Relaxed crystal structures

NbI (P63/m), relaxed in r2SCAN+rVV10:
{"group": "P6_3/m", "cell": {"a": 9.566, "c": 4.755}, "sites": [["Nb", "6h", 0.1824, 0.0486, 0.75], ["I", "6h", 0.3997, 0.106, 0.25]]}

Nb2O3I4 (C2), relaxed in r2SCAN+rVV10:
{"group": "C2", "cell": {"a": 14.472, "b": 3.862, "c": 17.817, "beta": 101.11}, "sites": [["Nb", "4c", 0.0695, 0.055, 0.0715], ["Nb", "4c", 0.2056, 0.0478, 0.3071], ["O", "4c", 0.0799, 0.5302, 0.0841], ["O", "4c", 0.203, 0.5253, 0.2993], ["O", "4c", 0.0683, 0.0356, 0.9664], ["I", "4c", 0.2616, 0.0188, 0.1536], ["I", "4c", 0.0147, 0.0174, 0.222], ["I", "4c", 0.3888, 0.0199, 0.3698], ["I", "4c", 0.1381, 0.024, 0.4359]]}

Nb2O3I4 (P21/m), relaxed in r2SCAN+rVV10:
{"group": "P2_1/m", "cell": {"a": 10.445, "b": 3.804, "c": 12.885, "beta": 115.6}, "sites": [["Nb", "2e", 0.0929, 0.25, 0.8659], ["Nb", "2e", 0.1955, 0.25, 0.189], ["O", "2e", 0.159, 0.25, 0.0293], ["O", "2e", 0.0168, 0.75, 0.8481], ["O", "2e", 0.121, 0.75, 0.1785], ["I", "2e", 0.0668, 0.25, 0.6458], ["I", "2e", 0.2899, 0.25, 0.4221], ["I", "2e", 0.3284, 0.75, 0.9094], ["I", "2e", 0.4303, 0.75, 0.228]]}
